Relaxed structures from a DFT study of Mn at the Σ3 (111)[1-10] symmetric tilt grain boundary in bcc Mo

They can include metastable forms and reference structures, such as a clean host or a free molecule. Learned potentials proposed many of the starting structures, and made any amorphous part.

A periodic cell (1 Mn and 119 Mo atoms, net moment 2.7 μB), relaxed in r2SCAN with the first 20 atoms held:
120
Lattice="8.9117 0 0 4.4559 7.7178 0 0 0 27.8113" pbc="T T T"
Mo 3.343 1.931 0.007
Mo 7.799 1.931 0.007
Mo 5.571 5.79 0.007
Mo 10.027 5.79 0.007
Mo 1.059 0.777 1.217
Mo 5.514 0.777 1.217
Mo 3.287 4.636 1.217
Mo 7.742 4.636 1.217
Mo 5.517 3.34 1.918
Mo 9.973 3.34 1.918
Mo 7.745 7.199 1.918
Mo 12.201 7.199 1.918
Mo 5.622 3.091 25.906
Mo 10.078 3.091 25.906
Mo 7.85 6.95 25.906
Mo 12.306 6.95 25.906
Mo 1.17 0.511 26.603
Mo 5.626 0.511 26.603
Mo 3.398 4.37 26.603
Mo 7.854 4.37 26.603
Mo 3.285 2.064 2.861
Mo 7.739 2.065 2.861
Mo 5.512 5.923 2.862
Mo 9.968 5.924 2.862
Mo 1.06 0.771 3.792
Mo 5.515 0.771 3.793
Mo 3.286 4.632 3.793
Mo 7.744 4.631 3.793
Mo 9.968 3.348 4.684
Mo 5.512 3.352 4.681
Mo 7.737 7.212 4.685
Mo 12.198 7.212 4.685
Mo 3.282 2.063 5.584
Mo 7.739 2.062 5.585
Mo 5.511 5.922 5.584
Mo 9.967 5.922 5.588
Mo 1.054 0.779 6.523
Mo 5.511 0.776 6.507
Mo 3.281 4.636 6.506
Mo 7.74 4.636 6.506
Mo 9.966 3.346 7.409
Mo 5.51 3.351 7.394
Mo 7.734 7.212 7.409
Mo 12.198 7.213 7.409
Mo 3.305 2.078 8.35
Mo 5.51 5.904 8.345
Mo 9.965 5.926 8.328
Mo 7.713 2.079 8.352
Mo 1.051 0.781 9.238
Mo 5.508 0.769 9.234
Mo 3.271 4.643 9.23
Mo 7.745 4.642 9.232
Mo 9.967 3.339 10.114
Mn 5.508 3.353 10.093
Mo 7.737 7.202 10.117
Mo 12.197 7.203 10.117
Mo 3.27 2.056 11.064
Mo 7.743 2.058 11.068
Mo 5.508 5.945 11.061
Mo 9.964 5.924 11.05
Mo 3.306 4.613 11.946
Mo 7.72 4.612 11.95
Mo 1.057 0.766 11.999
Mo 5.513 0.788 11.953
Mo 5.504 3.355 12.697
Mo 9.966 3.362 12.696
Mo 7.751 7.195 12.702
Mo 12.177 7.193 12.702
Mo 3.344 1.926 13.902
Mo 7.795 1.924 13.905
Mo 5.568 5.778 13.898
Mo 10.023 5.789 13.87
Mo 5.632 3.076 15.113
Mo 10.085 3.068 15.116
Mo 7.847 6.944 15.128
Mo 12.323 6.943 15.126
Mo 1.171 0.512 15.835
Mo 5.626 0.51 15.819
Mo 3.4 4.371 15.812
Mo 7.856 4.373 15.815
Mo 10.088 5.647 16.747
Mo 3.405 1.793 16.761
Mo 7.859 1.792 16.761
Mo 5.631 5.645 16.761
Mo 5.628 3.083 17.69
Mo 10.084 3.085 17.692
Mo 7.856 6.941 17.696
Mo 12.311 6.941 17.695
Mo 1.176 0.503 18.585
Mo 5.631 0.501 18.582
Mo 3.402 4.363 18.584
Mo 7.862 4.364 18.583
Mo 3.403 1.794 19.488
Mo 7.858 1.793 19.488
Mo 5.63 5.651 19.488
Mo 10.086 5.652 19.486
Mo 5.63 3.078 20.405
Mo 10.085 3.078 20.408
Mo 7.857 6.938 20.408
Mo 12.313 6.938 20.408
Mo 1.173 0.506 21.315
Mo 5.629 0.506 21.314
Mo 3.401 4.364 21.314
Mo 7.857 4.364 21.314
Mo 3.402 1.79 22.235
Mo 7.856 1.79 22.236
Mo 5.629 5.648 22.235
Mo 10.085 5.648 22.235
Mo 5.629 3.078 23.139
Mo 10.085 3.078 23.139
Mo 7.857 6.936 23.139
Mo 12.313 6.936 23.139
Mo 1.17 0.514 24.03
Mo 5.626 0.514 24.03
Mo 3.398 4.373 24.03
Mo 7.854 4.373 24.03
Mo 3.4 1.792 24.962
Mo 7.856 1.792 24.962
Mo 5.628 5.651 24.962
Mo 10.084 5.651 24.962

A periodic cell (1 Mn and 119 Mo atoms, net moment 3.4 μB), relaxed in r2SCAN with the first 20 atoms held:
120
Lattice="8.9117 0 0 4.4559 7.7178 0 0 0 27.8113" pbc="T T T"
Mo 3.343 1.931 0.007
Mo 7.799 1.931 0.007
Mo 5.571 5.79 0.007
Mo 10.027 5.79 0.007
Mo 1.059 0.777 1.217
Mo 5.514 0.777 1.217
Mo 3.287 4.636 1.217
Mo 7.742 4.636 1.217
Mo 5.517 3.34 1.918
Mo 9.973 3.34 1.918
Mo 7.745 7.199 1.918
Mo 12.201 7.199 1.918
Mo 5.622 3.091 25.906
Mo 10.078 3.091 25.906
Mo 7.85 6.95 25.906
Mo 12.306 6.95 25.906
Mo 1.17 0.511 26.603
Mo 5.626 0.511 26.603
Mo 3.398 4.37 26.603
Mo 7.854 4.37 26.603
Mo 3.285 2.063 2.861
Mo 7.741 2.063 2.86
Mo 5.513 5.923 2.861
Mo 9.969 5.923 2.861
Mo 1.062 0.77 3.79
Mo 5.517 0.77 3.79
Mo 3.289 4.63 3.79
Mo 7.745 4.63 3.791
Mo 5.515 3.349 4.682
Mo 9.97 3.349 4.682
Mo 7.743 7.207 4.683
Mo 12.198 7.208 4.685
Mo 3.286 2.061 5.585
Mo 7.742 2.059 5.584
Mo 5.513 5.919 5.584
Mo 9.971 5.918 5.584
Mo 1.062 0.775 6.507
Mo 5.513 0.775 6.507
Mo 3.287 4.629 6.507
Mo 7.743 4.632 6.506
Mo 5.518 3.347 7.412
Mo 9.969 3.347 7.413
Mo 7.743 7.204 7.409
Mo 12.199 7.205 7.416
Mo 3.288 2.061 8.334
Mo 7.744 2.059 8.33
Mo 5.512 5.922 8.329
Mo 9.974 5.921 8.33
Mo 1.062 0.774 9.237
Mo 5.512 0.774 9.236
Mo 3.287 4.628 9.236
Mo 7.743 4.632 9.237
Mo 5.524 3.341 10.125
Mo 9.969 3.341 10.128
Mo 7.746 7.189 10.123
Mo 12.201 7.198 10.137
Mo 3.288 2.058 11.064
Mo 7.744 2.051 11.054
Mo 5.503 5.923 11.055
Mo 9.983 5.921 11.054
Mo 1.078 0.77 12.011
Mo 5.503 0.771 12.011
Mo 3.292 4.615 12.012
Mo 7.75 4.616 11.992
Mo 5.539 3.352 12.691
Mo 9.953 3.35 12.705
Mo 7.745 7.165 12.67
Mo 12.199 7.203 12.701
Mn 3.349 1.931 13.912
Mo 7.8 1.919 13.904
Mo 5.565 5.79 13.92
Mo 10.037 5.791 13.914
Mo 5.65 3.1 15.136
Mo 7.856 6.921 15.114
Mo 12.314 6.94 15.119
Mo 10.055 3.104 15.15
Mo 1.182 0.527 15.81
Mo 5.619 0.523 15.811
Mo 3.397 4.36 15.81
Mo 7.851 4.382 15.831
Mo 3.401 1.797 16.758
Mo 7.856 1.784 16.767
Mo 5.622 5.662 16.769
Mo 10.094 5.665 16.77
Mo 5.632 3.094 17.699
Mo 10.075 3.094 17.699
Mo 7.854 6.943 17.694
Mo 12.311 6.948 17.685
Mo 1.176 0.512 18.586
Mo 5.627 0.512 18.586
Mo 3.401 4.365 18.587
Mo 7.857 4.369 18.586
Mo 3.401 1.799 19.488
Mo 7.857 1.796 19.493
Mo 5.627 5.66 19.492
Mo 10.087 5.66 19.492
Mo 5.63 3.085 20.411
Mo 10.082 3.084 20.412
Mo 7.856 6.94 20.41
Mo 12.312 6.942 20.407
Mo 1.175 0.512 21.315
Mo 5.625 0.512 21.316
Mo 3.4 4.366 21.314
Mo 7.856 4.369 21.316
Mo 3.401 1.792 22.237
Mo 7.856 1.792 22.238
Mo 5.628 5.652 22.237
Mo 10.085 5.653 22.238
Mo 5.629 3.08 23.14
Mo 10.084 3.08 23.14
Mo 7.856 6.939 23.14
Mo 12.313 6.939 23.138
Mo 1.169 0.515 24.033
Mo 5.626 0.516 24.033
Mo 3.398 4.375 24.033
Mo 7.854 4.374 24.031
Mo 3.4 1.793 24.961
Mo 7.856 1.792 24.962
Mo 5.627 5.652 24.962
Mo 10.084 5.652 24.962

A slab (1 Mn and 119 Mo atoms, net moment 3.6 μB), relaxed in r2SCAN with the first 20 atoms held:
120
Lattice="8.9117 0 0 4.4559 7.7178 0 0 0 39.11" pbc="T T F"
Mo 5.629 3.098 18.113
Mo 10.085 3.098 18.113
Mo 7.857 6.957 18.113
Mo 12.313 6.957 18.113
Mo 1.177 0.522 18.783
Mo 5.633 0.522 18.783
Mo 3.405 4.381 18.783
Mo 7.861 4.381 18.783
Mo 3.335 1.945 20.019
Mo 7.791 1.945 20.019
Mo 5.563 5.804 20.019
Mo 10.019 5.804 20.019
Mo 1.04 0.786 21.205
Mo 5.496 0.786 21.205
Mo 3.268 4.644 21.205
Mo 7.724 4.644 21.205
Mo 5.498 3.351 21.928
Mo 9.954 3.351 21.928
Mo 7.726 7.21 21.928
Mo 12.182 7.21 21.928
Mo 3.405 1.798 6.502
Mo 7.861 1.798 6.502
Mo 5.633 5.657 6.502
Mo 10.088 5.657 6.502
Mo 5.633 3.089 7.222
Mo 10.089 3.089 7.222
Mo 7.861 6.948 7.222
Mo 12.317 6.948 7.222
Mo 1.177 0.515 7.932
Mo 5.633 0.515 7.932
Mo 3.405 4.374 7.932
Mo 7.861 4.374 7.932
Mo 3.405 1.803 8.953
Mo 7.861 1.803 8.953
Mo 5.633 5.662 8.953
Mo 10.089 5.662 8.953
Mo 5.633 3.088 9.841
Mo 10.089 3.088 9.841
Mo 7.861 6.947 9.841
Mo 12.317 6.947 9.841
Mo 1.177 0.518 10.788
Mo 5.633 0.518 10.789
Mo 3.405 4.377 10.789
Mo 7.861 4.377 10.789
Mo 3.405 1.805 11.691
Mo 7.862 1.805 11.691
Mo 5.633 5.664 11.691
Mo 10.089 5.664 11.69
Mo 5.634 3.088 12.614
Mo 10.09 3.088 12.614
Mo 7.862 6.947 12.614
Mo 12.318 6.947 12.614
Mo 1.178 0.516 13.51
Mo 5.634 0.516 13.509
Mo 3.406 4.374 13.509
Mo 7.862 4.374 13.509
Mo 3.407 1.801 14.419
Mo 7.862 1.801 14.419
Mo 5.635 5.659 14.419
Mo 10.09 5.659 14.42
Mo 5.635 3.089 15.319
Mo 10.091 3.089 15.32
Mo 7.863 6.948 15.32
Mo 12.319 6.948 15.32
Mo 1.176 0.524 16.219
Mo 5.632 0.524 16.221
Mo 3.404 4.383 16.22
Mo 7.859 4.383 16.221
Mo 3.407 1.801 17.154
Mo 7.863 1.801 17.154
Mo 5.635 5.661 17.154
Mo 10.091 5.66 17.153
Mo 3.264 2.073 22.86
Mo 7.723 2.072 22.86
Mo 5.493 5.935 22.861
Mo 9.95 5.933 22.864
Mo 1.041 0.782 23.801
Mo 5.497 0.78 23.797
Mo 3.268 4.641 23.796
Mo 7.727 4.641 23.796
Mo 5.493 3.359 24.671
Mo 9.949 3.358 24.681
Mo 7.72 7.218 24.681
Mo 12.179 7.218 24.681
Mo 3.274 2.076 25.587
Mo 7.713 2.076 25.588
Mo 5.494 5.921 25.587
Mo 9.95 5.929 25.586
Mo 1.039 0.784 26.493
Mo 5.494 0.785 26.495
Mo 3.267 4.642 26.495
Mo 7.722 4.642 26.495
Mo 5.494 3.358 27.433
Mo 9.951 3.353 27.405
Mo 7.719 7.218 27.405
Mo 12.182 7.218 27.404
Mo 3.263 2.069 28.321
Mo 7.725 2.069 28.321
Mo 5.494 5.934 28.32
Mo 9.95 5.93 28.328
Mo 1.038 0.783 29.257
Mo 5.495 0.775 29.254
Mo 3.259 4.646 29.253
Mo 7.73 4.646 29.253
Mo 5.495 3.356 30.138
Mo 9.95 3.332 30.154
Mo 7.7 7.226 30.153
Mo 12.2 7.226 30.153
Mo 3.301 2.086 31.13
Mo 7.688 2.086 31.13
Mo 5.495 5.887 31.134
Mo 9.95 5.927 31.081
Mo 5.495 0.722 31.856
Mo 1.039 0.786 31.874
Mo 3.213 4.671 31.855
Mo 7.775 4.671 31.855
Mo 9.95 3.322 32.613
Mo 7.696 7.225 32.611
Mo 12.205 7.225 32.61
Mn 5.494 3.355 32.788

A slab (1 Mn and 120 Mo atoms, net moment 4.1 μB), relaxed in r2SCAN with the first 20 atoms held:
121
Lattice="8.9117 0 0 4.4559 7.7178 0 0 0 39.11" pbc="T T F"
Mo 5.629 3.098 18.113
Mo 10.085 3.098 18.113
Mo 7.857 6.957 18.113
Mo 12.313 6.957 18.113
Mo 1.177 0.522 18.783
Mo 5.633 0.522 18.783
Mo 3.405 4.381 18.783
Mo 7.861 4.381 18.783
Mo 3.335 1.945 20.019
Mo 7.791 1.945 20.019
Mo 5.563 5.804 20.019
Mo 10.019 5.804 20.019
Mo 1.04 0.786 21.205
Mo 5.496 0.786 21.205
Mo 3.268 4.644 21.205
Mo 7.724 4.644 21.205
Mo 5.498 3.351 21.928
Mo 9.954 3.351 21.928
Mo 7.726 7.21 21.928
Mo 12.182 7.21 21.928
Mo 3.405 1.798 6.501
Mo 7.86 1.798 6.501
Mo 5.632 5.657 6.501
Mo 10.088 5.657 6.501
Mo 5.633 3.089 7.222
Mo 10.089 3.089 7.222
Mo 7.861 6.947 7.222
Mo 12.316 6.947 7.222
Mo 1.177 0.514 7.931
Mo 5.633 0.514 7.931
Mo 3.405 4.373 7.931
Mo 7.861 4.373 7.931
Mo 3.405 1.802 8.952
Mo 7.861 1.802 8.952
Mo 5.633 5.661 8.952
Mo 10.089 5.661 8.952
Mo 5.633 3.088 9.841
Mo 10.089 3.088 9.841
Mo 7.861 6.947 9.841
Mo 12.317 6.947 9.841
Mo 1.177 0.517 10.788
Mo 5.633 0.517 10.788
Mo 3.405 4.376 10.788
Mo 7.861 4.376 10.788
Mo 3.405 1.804 11.69
Mo 7.861 1.805 11.69
Mo 5.633 5.663 11.69
Mo 10.089 5.663 11.69
Mo 5.634 3.088 12.614
Mo 10.089 3.088 12.614
Mo 7.862 6.947 12.614
Mo 12.318 6.947 12.614
Mo 1.178 0.515 13.509
Mo 5.634 0.515 13.509
Mo 3.406 4.374 13.509
Mo 7.862 4.374 13.509
Mo 3.406 1.8 14.42
Mo 7.862 1.8 14.42
Mo 5.634 5.659 14.42
Mo 10.09 5.659 14.42
Mo 5.635 3.089 15.32
Mo 10.091 3.089 15.32
Mo 7.863 6.948 15.32
Mo 12.319 6.948 15.32
Mo 1.176 0.524 16.22
Mo 5.631 0.524 16.22
Mo 3.404 4.383 16.22
Mo 7.859 4.383 16.22
Mo 3.407 1.802 17.154
Mo 7.863 1.802 17.153
Mo 5.635 5.66 17.153
Mo 10.09 5.66 17.153
Mo 3.266 2.073 22.867
Mo 7.722 2.073 22.868
Mo 5.494 5.932 22.868
Mo 9.95 5.932 22.868
Mo 1.04 0.78 23.795
Mo 5.499 0.78 23.795
Mo 3.27 4.643 23.795
Mo 7.725 4.641 23.797
Mo 5.493 3.358 24.687
Mo 9.95 3.358 24.687
Mo 7.721 7.218 24.688
Mo 12.177 7.218 24.69
Mo 3.266 2.07 25.58
Mo 7.722 2.072 25.586
Mo 5.495 5.927 25.585
Mo 9.948 5.927 25.585
Mo 1.038 0.783 26.505
Mo 5.495 0.783 26.505
Mo 3.267 4.643 26.504
Mo 7.723 4.642 26.494
Mo 5.493 3.355 27.412
Mo 9.953 3.355 27.412
Mo 7.723 7.217 27.411
Mo 12.179 7.215 27.405
Mo 3.267 2.071 28.321
Mo 7.723 2.071 28.33
Mo 5.494 5.93 28.33
Mo 9.951 5.93 28.33
Mo 1.023 0.772 29.244
Mo 5.511 0.772 29.244
Mo 7.723 4.641 29.246
Mo 3.267 4.66 29.245
Mo 5.491 3.353 30.161
Mo 9.955 3.353 30.161
Mo 7.723 7.219 30.162
Mo 12.179 7.214 30.179
Mo 3.267 2.066 31.029
Mo 7.723 2.056 31.145
Mo 5.487 5.929 31.146
Mo 9.958 5.929 31.146
Mo 1.052 0.79 31.922
Mo 5.481 0.79 31.922
Mo 3.267 4.625 31.923
Mo 7.723 4.64 31.869
Mo 5.53 3.372 32.642
Mo 9.916 3.372 32.642
Mo 7.723 7.171 32.641
Mo 12.179 7.21 32.651
Mn 3.267 2.066 33.62

A slab (1 Mn and 119 Mo atoms, net moment 2.6 μB), relaxed in r2SCAN with the first 20 atoms held:
120
Lattice="8.9117 0 0 4.4559 7.7178 0 0 0 39.11" pbc="T T F"
Mo 5.629 3.098 18.113
Mo 10.085 3.098 18.113
Mo 7.857 6.957 18.113
Mo 12.313 6.957 18.113
Mo 1.177 0.522 18.783
Mo 5.633 0.522 18.783
Mo 3.405 4.381 18.783
Mo 7.861 4.381 18.783
Mo 3.335 1.945 20.019
Mo 7.791 1.945 20.019
Mo 5.563 5.804 20.019
Mo 10.019 5.804 20.019
Mo 1.04 0.786 21.205
Mo 5.496 0.786 21.205
Mo 3.268 4.644 21.205
Mo 7.724 4.644 21.205
Mo 5.498 3.351 21.928
Mo 9.954 3.351 21.928
Mo 7.726 7.21 21.928
Mo 12.182 7.21 21.928
Mo 3.405 1.798 6.501
Mo 7.861 1.798 6.501
Mo 5.632 5.657 6.501
Mo 10.088 5.657 6.501
Mo 5.633 3.089 7.222
Mo 10.089 3.089 7.222
Mo 7.861 6.948 7.222
Mo 12.316 6.948 7.222
Mo 1.177 0.514 7.931
Mo 5.633 0.514 7.931
Mo 3.405 4.373 7.931
Mo 7.861 4.373 7.931
Mo 3.405 1.802 8.952
Mo 7.861 1.802 8.952
Mo 5.633 5.661 8.952
Mo 10.089 5.661 8.952
Mo 5.633 3.088 9.84
Mo 10.089 3.088 9.84
Mo 7.861 6.947 9.841
Mo 12.317 6.947 9.841
Mo 1.177 0.517 10.788
Mo 5.633 0.517 10.788
Mo 3.405 4.376 10.788
Mo 7.861 4.376 10.788
Mo 3.405 1.804 11.69
Mo 7.861 1.804 11.69
Mo 5.633 5.663 11.69
Mo 10.089 5.663 11.69
Mo 5.633 3.088 12.614
Mo 10.089 3.088 12.614
Mo 7.862 6.947 12.614
Mo 12.317 6.947 12.614
Mo 1.178 0.515 13.509
Mo 5.634 0.515 13.51
Mo 3.406 4.374 13.51
Mo 7.862 4.374 13.51
Mo 3.406 1.8 14.419
Mo 7.862 1.8 14.419
Mo 5.634 5.659 14.419
Mo 10.09 5.659 14.419
Mo 5.635 3.089 15.319
Mo 10.091 3.089 15.32
Mo 7.863 6.948 15.32
Mo 12.318 6.948 15.32
Mo 1.176 0.524 16.22
Mo 5.631 0.524 16.22
Mo 3.404 4.383 16.22
Mo 7.859 4.383 16.22
Mo 3.407 1.802 17.153
Mo 7.862 1.802 17.153
Mo 5.635 5.66 17.153
Mo 10.091 5.66 17.153
Mo 3.266 2.073 22.866
Mo 7.722 2.074 22.866
Mo 5.494 5.932 22.866
Mo 9.95 5.933 22.869
Mo 1.042 0.781 23.794
Mo 5.498 0.783 23.799
Mo 3.271 4.64 23.799
Mo 7.725 4.64 23.799
Mo 5.494 3.359 24.686
Mo 9.95 3.357 24.689
Mo 7.719 7.219 24.69
Mo 12.18 7.219 24.69
Mo 3.266 2.07 25.59
Mo 7.723 2.07 25.59
Mo 5.494 5.93 25.59
Mo 9.95 5.929 25.584
Mo 1.039 0.783 26.507
Mo 5.495 0.782 26.495
Mo 3.266 4.642 26.495
Mo 7.724 4.642 26.496
Mo 5.495 3.356 27.418
Mo 9.951 3.368 27.408
Mo 7.734 7.209 27.409
Mo 12.169 7.209 27.408
Mo 3.268 2.071 28.329
Mo 7.722 2.071 28.329
Mo 5.495 5.928 28.328
Mo 9.951 5.929 28.335
Mo 1.039 0.781 29.202
Mo 5.495 0.78 29.261
Mo 3.265 4.641 29.26
Mo 7.725 4.641 29.26
Mo 9.951 3.321 30.161
Mo 5.495 3.354 30.153
Mo 7.694 7.229 30.16
Mo 12.208 7.229 30.161
Mo 9.951 5.925 31.149
Mo 3.273 2.067 31.153
Mo 7.718 2.067 31.153
Mo 5.495 5.916 31.152
Mn 1.04 0.779 31.837
Mo 5.495 0.776 31.884
Mo 3.264 4.64 31.884
Mo 7.726 4.64 31.884
Mo 5.496 3.348 32.603
Mo 9.951 3.397 32.597
Mo 7.761 7.184 32.598
Mo 12.142 7.184 32.598

A slab (1 Mn and 120 Mo atoms, net moment 4 μB), relaxed in r2SCAN with the first 20 atoms held:
121
Lattice="8.9117 0 0 4.4559 7.7178 0 0 0 39.11" pbc="T T F"
Mo 5.629 3.098 18.113
Mo 10.085 3.098 18.113
Mo 7.857 6.957 18.113
Mo 12.313 6.957 18.113
Mo 1.177 0.522 18.783
Mo 5.633 0.522 18.783
Mo 3.405 4.381 18.783
Mo 7.861 4.381 18.783
Mo 3.335 1.945 20.019
Mo 7.791 1.945 20.019
Mo 5.563 5.804 20.019
Mo 10.019 5.804 20.019
Mo 1.04 0.786 21.205
Mo 5.496 0.786 21.205
Mo 3.268 4.644 21.205
Mo 7.724 4.644 21.205
Mo 5.498 3.351 21.928
Mo 9.954 3.351 21.928
Mo 7.726 7.21 21.928
Mo 12.182 7.21 21.928
Mn 3.405 4.379 5.493
Mo 3.405 1.767 6.472
Mo 7.861 1.805 6.463
Mo 5.667 5.685 6.47
Mo 10.056 5.685 6.47
Mo 5.618 3.103 7.188
Mo 10.105 3.103 7.189
Mo 12.317 6.936 7.189
Mo 7.862 6.952 7.236
Mo 1.17 0.524 7.953
Mo 5.641 0.524 7.953
Mo 7.862 4.369 7.954
Mo 3.406 4.379 8.081
Mo 3.406 1.811 8.948
Mo 7.862 1.807 8.931
Mo 5.631 5.664 8.948
Mo 10.093 5.664 8.948
Mo 5.651 3.083 9.864
Mo 10.073 3.083 9.864
Mo 7.862 6.952 9.859
Mo 12.318 6.972 9.864
Mo 1.178 0.521 10.786
Mo 5.634 0.521 10.786
Mo 3.406 4.38 10.795
Mo 7.862 4.38 10.786
Mo 3.406 1.809 11.695
Mo 7.862 1.808 11.701
Mo 5.632 5.665 11.694
Mo 10.091 5.665 11.694
Mo 5.635 3.09 12.607
Mo 10.089 3.09 12.607
Mo 7.862 6.95 12.618
Mo 12.318 6.951 12.607
Mo 1.18 0.516 13.517
Mo 5.633 0.516 13.517
Mo 3.406 4.377 13.521
Mo 7.862 4.378 13.517
Mo 3.407 1.803 14.421
Mo 7.863 1.802 14.421
Mo 5.634 5.66 14.421
Mo 10.091 5.66 14.421
Mo 5.636 3.089 15.331
Mo 10.09 3.089 15.331
Mo 7.863 6.949 15.328
Mo 12.319 6.951 15.331
Mo 1.177 0.524 16.22
Mo 5.631 0.524 16.22
Mo 3.404 4.383 16.22
Mo 7.86 4.384 16.22
Mo 3.407 1.801 17.159
Mo 7.863 1.802 17.163
Mo 5.635 5.66 17.158
Mo 10.091 5.66 17.158
Mo 3.266 2.073 22.865
Mo 7.722 2.073 22.865
Mo 5.494 5.932 22.865
Mo 9.95 5.932 22.865
Mo 1.042 0.782 23.799
Mo 5.498 0.782 23.799
Mo 3.27 4.641 23.799
Mo 7.726 4.641 23.799
Mo 5.494 3.359 24.684
Mo 9.95 3.359 24.684
Mo 7.722 7.218 24.684
Mo 12.178 7.218 24.684
Mo 3.266 2.071 25.587
Mo 7.722 2.071 25.587
Mo 5.494 5.929 25.587
Mo 9.95 5.929 25.587
Mo 1.039 0.783 26.493
Mo 5.495 0.783 26.493
Mo 3.267 4.642 26.493
Mo 7.723 4.642 26.493
Mo 5.495 3.357 27.41
Mo 9.951 3.357 27.41
Mo 7.723 7.216 27.41
Mo 12.179 7.216 27.41
Mo 3.267 2.071 28.323
Mo 7.723 2.071 28.323
Mo 5.495 5.93 28.323
Mo 9.951 5.93 28.323
Mo 1.039 0.782 29.258
Mo 5.495 0.782 29.258
Mo 3.267 4.641 29.258
Mo 7.723 4.641 29.258
Mo 5.495 3.355 30.151
Mo 9.951 3.355 30.151
Mo 7.723 7.214 30.151
Mo 12.179 7.214 30.151
Mo 3.268 2.066 31.158
Mo 7.723 2.066 31.158
Mo 5.495 5.925 31.158
Mo 9.951 5.925 31.158
Mo 1.039 0.782 31.881
Mo 5.495 0.782 31.881
Mo 3.267 4.641 31.881
Mo 7.723 4.641 31.881
Mo 5.495 3.349 32.605
Mo 9.951 3.349 32.605
Mo 7.723 7.208 32.605
Mo 12.179 7.208 32.605

A slab (1 Mn and 119 Mo atoms, net moment 3.6 μB), relaxed in r2SCAN with the first 20 atoms held:
120
Lattice="8.9117 0 0 4.4559 7.7178 0 0 0 39.11" pbc="T T F"
Mo 5.629 3.098 18.113
Mo 10.085 3.098 18.113
Mo 7.857 6.957 18.113
Mo 12.313 6.957 18.113
Mo 1.177 0.522 18.783
Mo 5.633 0.522 18.783
Mo 3.405 4.381 18.783
Mo 7.861 4.381 18.783
Mo 3.335 1.945 20.019
Mo 7.791 1.945 20.019
Mo 5.563 5.804 20.019
Mo 10.019 5.804 20.019
Mo 1.04 0.786 21.205
Mo 5.496 0.786 21.205
Mo 3.268 4.644 21.205
Mo 7.724 4.644 21.205
Mo 5.498 3.351 21.928
Mo 9.954 3.351 21.928
Mo 7.726 7.21 21.928
Mo 12.182 7.21 21.928
Mn 3.405 1.804 6.314
Mo 7.861 1.772 6.494
Mo 5.604 5.675 6.496
Mo 10.117 5.675 6.496
Mo 5.681 3.117 7.248
Mo 10.041 3.117 7.248
Mo 7.861 6.893 7.246
Mo 12.317 6.952 7.23
Mo 1.214 0.537 7.96
Mo 5.596 0.537 7.96
Mo 3.405 4.335 7.959
Mo 7.861 4.377 8.013
Mo 7.861 1.782 8.95
Mo 3.405 1.804 8.967
Mo 5.613 5.674 8.95
Mo 10.11 5.674 8.95
Mo 5.641 3.094 9.846
Mo 10.082 3.094 9.847
Mo 7.861 6.941 9.845
Mo 12.317 6.949 9.842
Mo 1.173 0.515 10.791
Mo 5.638 0.515 10.791
Mo 3.406 4.382 10.791
Mo 7.861 4.378 10.782
Mo 3.406 1.804 11.666
Mo 7.862 1.801 11.696
Mo 5.63 5.666 11.695
Mo 10.093 5.666 11.696
Mo 5.634 3.089 12.611
Mo 10.09 3.089 12.611
Mo 7.862 6.949 12.611
Mo 12.318 6.948 12.613
Mo 1.187 0.521 13.507
Mo 5.625 0.521 13.507
Mo 3.406 4.364 13.508
Mo 7.862 4.375 13.509
Mo 3.406 1.801 14.43
Mo 7.862 1.799 14.422
Mo 5.634 5.66 14.422
Mo 10.091 5.66 14.422
Mo 5.637 3.09 15.322
Mo 10.089 3.09 15.323
Mo 7.863 6.945 15.321
Mo 12.319 6.947 15.317
Mo 1.174 0.522 16.222
Mo 5.634 0.522 16.222
Mo 3.404 4.385 16.221
Mo 7.86 4.382 16.221
Mo 3.407 1.801 17.147
Mo 7.863 1.8 17.153
Mo 5.634 5.661 17.153
Mo 10.091 5.661 17.153
Mo 3.266 2.073 22.868
Mo 7.722 2.073 22.867
Mo 5.494 5.932 22.866
Mo 9.95 5.932 22.867
Mo 1.042 0.782 23.799
Mo 5.497 0.782 23.799
Mo 3.27 4.64 23.799
Mo 7.726 4.641 23.8
Mo 5.494 3.359 24.685
Mo 9.95 3.359 24.685
Mo 7.722 7.217 24.685
Mo 12.178 7.217 24.684
Mo 3.266 2.07 25.587
Mo 7.722 2.07 25.587
Mo 5.494 5.929 25.587
Mo 9.95 5.929 25.587
Mo 1.039 0.783 26.495
Mo 5.495 0.782 26.495
Mo 3.267 4.641 26.495
Mo 7.723 4.641 26.494
Mo 5.495 3.357 27.411
Mo 9.951 3.357 27.411
Mo 7.723 7.216 27.411
Mo 12.179 7.216 27.411
Mo 3.267 2.071 28.326
Mo 7.722 2.071 28.326
Mo 5.495 5.93 28.326
Mo 9.95 5.93 28.326
Mo 1.039 0.782 29.26
Mo 5.495 0.782 29.26
Mo 3.267 4.641 29.26
Mo 7.723 4.64 29.26
Mo 5.495 3.355 30.154
Mo 9.951 3.355 30.154
Mo 7.723 7.214 30.154
Mo 12.178 7.214 30.153
Mo 3.267 2.066 31.159
Mo 7.723 2.065 31.159
Mo 5.495 5.924 31.159
Mo 9.951 5.924 31.159
Mo 1.039 0.781 31.883
Mo 5.495 0.781 31.883
Mo 3.267 4.64 31.883
Mo 7.723 4.64 31.883
Mo 5.495 3.348 32.607
Mo 9.951 3.348 32.607
Mo 7.723 7.207 32.607
Mo 12.179 7.207 32.607
